Relaxed structures: Pn-3m SiC2N4(100) on P21/c TaON(11-1)

2 cells of SiC2N4(100) on 2 of TaON(11-1), with [010] along [101]; the film is strained by −1.0% and −4.9% in the plane and +6.1% along its normal. The learned potential PET-MAD placed the film on the substrate, for up to three pairs of terminations. DFT then relaxed up to 6 Å on each side of the interface, with the rest of the substrate held and the rest of the film rigid, and the same atoms of each slab alone.

The interface (24 C, 96 N, 48 O, 12 Si and 48 Ta atoms), relaxed in r2SCAN+rVV10:
228
Lattice="6.5438 0 0 -0.3362 12.6887 0 0 0 51.84" pbc="T T F"
O 4.089 2.143 6.775
O 0.649 8.487 6.775
N 1.186 1.317 7.073
N 5.754 4.385 7.117
N 4.29 7.661 7.073
N 2.314 10.729 7.117
O 5.665 0.135 7.532
Ta 5.869 2.36 7.542
O 2.225 6.479 7.532
Ta 2.429 8.705 7.542
O 2.901 4.214 7.824
Ta 4.271 5.789 7.785
O 6.005 10.558 7.824
Ta 0.831 12.133 7.785
Ta 2.66 2.187 8.12
Ta 0.931 5.063 8.089
Ta 5.764 8.532 8.12
Ta 4.035 11.407 8.089
N 3.007 0.143 8.555
N 6.111 6.487 8.555
N 0.81 3.153 8.792
N 3.914 9.498 8.792
O 4.774 2.341 9.14
O 1.334 8.686 9.14
O 3.967 6.031 9.716
O 0.528 12.375 9.716
N 1.282 5.365 10.105
N 4.386 11.709 10.105
N 2.562 2.02 10.29
N 5.666 8.365 10.29
Ta 5.969 6.264 10.595
Ta 2.529 12.609 10.595
Ta 1.175 3.397 10.836
O 5.7 4.272 10.806
Ta 4.279 9.741 10.836
O 2.26 10.617 10.806
O 6.407 1.862 11.148
Ta 4.399 2.723 11.063
O 2.967 8.206 11.148
Ta 0.959 9.067 11.063
Ta 2.67 6.247 11.335
Ta 5.774 12.591 11.335
N 3.019 4.136 11.591
N 6.123 10.48 11.591
N 4.255 0.787 11.819
N 0.815 7.132 11.819
O 1.554 0.071 12.15
O 4.658 6.415 12.15
O 0.877 3.72 12.823
O 3.981 10.065 12.823
N 4.733 3.007 13.156
N 1.293 9.351 13.156
N 2.523 6.002 13.387
N 5.626 12.346 13.387
Ta 2.867 3.895 13.644
Ta 5.971 10.239 13.644
Ta 4.587 1.079 13.918
O 2.597 1.918 13.875
Ta 1.147 7.424 13.918
O 5.701 8.262 13.875
Ta 1.284 0.358 14.12
Ta 4.388 6.702 14.12
O 6.378 5.863 14.162
O 2.938 12.207 14.162
Ta 6.108 3.886 14.393
Ta 2.668 10.23 14.393
N 6.453 1.779 14.65
N 3.013 8.124 14.65
N 4.243 4.774 14.881
N 0.803 11.119 14.881
O 1.554 4.061 15.215
O 4.658 10.405 15.215
O 4.317 1.366 15.887
O 0.877 7.71 15.887
N 1.629 0.652 16.221
N 4.733 6.997 16.221
N 5.963 3.648 16.452
N 2.523 9.992 16.452
Ta 6.307 1.541 16.709
Ta 2.867 7.885 16.709
O 2.597 5.908 16.94
O 5.701 12.252 16.94
Ta 4.587 5.069 16.983
Ta 1.147 11.414 16.983
O 3.274 3.509 17.227
Ta 1.284 4.348 17.184
O -0.166 9.853 17.227
Ta 4.388 10.692 17.184
Ta 3.004 1.532 17.458
Ta 6.108 7.876 17.458
N -0.091 5.769 17.715
N 3.013 12.114 17.715
N 1.139 2.42 17.946
N 4.243 8.765 17.946
O 4.994 1.707 18.28
O 1.554 8.051 18.28
O 4.317 5.356 18.952
O 0.877 11.701 18.952
N 1.623 4.636 19.301
N 4.724 10.999 19.27
N 2.858 1.283 19.518
N 5.953 7.626 19.512
Ta 6.288 5.527 19.778
Ta 2.873 11.876 19.761
Ta 1.474 2.712 20.046
O 6.023 3.546 19.998
Ta 4.569 9.046 20.027
O 2.579 9.914 19.966
O 0.169 1.15 20.295
Ta 4.719 1.975 20.257
O 3.271 7.502 20.294
Ta 1.265 8.385 20.254
Ta 3.031 5.515 20.529
Ta 6.091 11.842 20.525
N 3.345 3.387 20.802
N -0.147 9.756 20.751
N 4.585 0.035 21.045
N 1.161 6.432 20.972
O 4.986 5.695 21.364
O 1.543 12.037 21.355
O 1.168 3.087 22.018
O 4.249 9.355 21.991
N 5.058 2.233 22.333
N 1.589 8.727 22.318
N 2.812 5.251 22.551
N 5.972 11.53 22.587
Ta 3.202 3.173 22.866
Ta 1.434 6.689 22.941
Ta 6.25 9.503 22.87
O 6.028 7.494 22.984
Ta 4.977 0.312 23.138
O 2.925 1.194 23.116
Ta 1.3 12.294 23.263
Ta 4.638 5.982 23.406
Ta 6.396 3.155 23.511
O 0.206 5.194 23.475
O 3.249 11.549 23.521
N 0.328 1.021 23.692
Ta 3.128 9.345 23.66
N 4.596 4.066 23.941
N 3.123 7.373 23.876
O 4.938 9.539 24.329
N 1.167 10.325 24.306
O 1.796 3.335 24.551
N 4.633 0.903 25.239
N 5.211 6.511 25.353
C 5.391 1.761 25.583
C 6.021 7.347 25.639
N 6.143 2.75 25.738
Si 1.099 9.641 25.884
N 0.383 8.118 25.952
Si 1.225 3.208 26.073
N 2.79 9.263 26.19
N 1.154 4.678 26.92
N 1.983 2.009 26.966
C 3.41 8.579 27.013
N 0.549 10.69 27.089
C 3.045 1.861 27.523
C -0.097 11.616 27.509
C 0.357 5.345 27.551
N 4.043 7.945 27.811
N 5.853 12.565 27.955
N 4.097 1.724 28.077
N 6.176 6.046 28.204
Si 5.158 0.753 28.942
Si 5.029 7.06 28.909
N 6.039 1.869 29.83
N 4.049 6.024 29.829
N 5.87 8.213 29.83
N 3.881 12.369 29.829
C 0.197 2.354 30.684
C 3.356 5.504 30.672
C 0.029 8.698 30.684
C 3.188 11.849 30.672
N 2.67 4.999 31.543
N 2.502 11.343 31.543
N 0.853 2.852 31.553
N 0.685 9.196 31.553
Si 1.76 3.933 32.494
Si 1.592 10.278 32.494
N 2.719 2.899 33.421
N 0.836 5.008 33.423
N 2.55 9.243 33.421
N 0.667 11.353 33.423
C 3.448 2.358 34.207
C 0.098 5.544 34.226
C 3.28 8.702 34.207
C -0.07 11.889 34.226
N 4.18 1.819 35.001
N 5.911 6.09 35.016
N 4.012 8.163 35.001
N 5.742 12.434 35.016
Si 5.123 0.78 35.947
Si 4.955 7.124 35.947
N 6.039 1.869 36.877
N 4.049 6.024 36.876
N 5.87 8.213 36.877
N 3.881 12.369 36.876
C 0.197 2.354 37.731
C 3.356 5.504 37.719
C 0.029 8.698 37.731
C 3.188 11.849 37.719
N 0.853 2.852 38.6
N 2.67 4.999 38.59
N 0.685 9.196 38.6
N 2.502 11.343 38.59
Si 1.732 3.959 39.496
Si 1.564 10.304 39.496
N 0.673 4.927 40.39
N 0.505 11.272 40.39
N 2.766 3.094 40.526
N 2.598 9.438 40.526
C 3.428 2.148 40.799
C 3.259 8.492 40.799
N 4.194 1.217 41.017
N 4.025 7.561 41.017
C 6.234 5.058 41.063
C 6.066 11.402 41.063
N 5.226 5.154 41.745
N 5.057 11.499 41.745
Si 3.897 6.153 41.918
Si 3.729 12.497 41.918
N 2.62 5.942 42.851
N 2.452 12.287 42.851
C 2.249 5.074 43.733
C 2.081 11.418 43.733
N 1.857 4.32 44.53
N 1.688 10.665 44.53

The strained slab of Pn-3m SiC2N4(100) alone (24 C, 48 N and 12 Si atoms), relaxed in r2SCAN+rVV10:
84
Lattice="6.5438 0 0 -0.3362 12.6887 0 0 0 33.6" pbc="T T F"
N 4.231 7.266 7.027
N 4.751 0.226 7.23
C 5.347 7.384 7.354
C 5.816 0.629 7.497
N 0.037 7.433 7.769
N 0.47 0.983 7.854
Si 0.822 8.606 8.512
Si 1.092 2.257 8.572
N 0.26 10.144 8.792
N 0.332 3.705 8.858
N 2.618 2.24 9.206
N 2.26 8.359 9.265
C 0.027 4.604 9.608
C -0.091 10.986 9.583
C 3.488 1.555 9.709
C 3.223 7.797 9.728
N 4.374 0.983 10.264
N 6.287 5.51 10.342
N 4.187 7.334 10.264
N 6.146 11.836 10.374
Si 5.377 0.063 11.248
Si 5.194 6.422 11.246
N 6.251 1.188 12.157
N 4.261 5.344 12.157
N 6.083 7.533 12.157
N 4.093 11.688 12.157
C 0.409 1.673 13.012
C 3.569 4.824 12.999
C 0.241 8.018 13.012
C 3.401 11.168 12.999
N 1.065 2.171 13.88
N 2.882 4.318 13.871
N 0.897 8.516 13.88
N 2.714 10.662 13.871
Si 1.972 3.253 14.822
Si 1.804 9.597 14.822
N 2.931 2.218 15.749
N 2.763 8.563 15.749
N 1.048 4.328 15.75
N 0.88 10.672 15.75
C 3.66 1.677 16.534
C 3.492 8.022 16.534
C 0.311 4.864 16.553
C 0.142 11.208 16.553
N 4.392 1.139 17.328
N 6.123 5.409 17.343
N 4.224 7.483 17.328
N 5.955 11.753 17.343
Si 5.335 0.099 18.275
Si 5.167 6.444 18.275
N 6.251 1.188 19.204
N 4.261 5.344 19.203
N 6.083 7.533 19.204
N 4.093 11.688 19.203
C 3.569 4.824 20.046
C 3.401 11.168 20.046
C 0.409 1.673 20.058
C 0.241 8.018 20.058
N 1.065 2.171 20.927
N 2.882 4.318 20.918
N 0.897 8.516 20.927
N 2.714 10.662 20.918
Si 1.944 3.279 21.823
Si 1.776 9.623 21.823
N 0.886 4.247 22.717
N 0.717 10.591 22.717
N 2.978 2.413 22.854
N 2.81 8.757 22.854
C 3.64 1.467 23.126
C 3.472 7.811 23.126
N 4.406 0.537 23.344
N 4.238 6.881 23.344
C -0.098 4.377 23.39
C -0.266 10.722 23.39
N 5.438 4.474 24.073
N 5.27 10.818 24.073
Si 4.109 5.473 24.245
Si 3.941 11.817 24.245
N 2.832 5.262 25.178
N 2.664 11.606 25.178
C 2.462 4.394 26.06
C 2.294 10.738 26.06
N 2.069 3.64 26.857
N 1.901 9.984 26.857
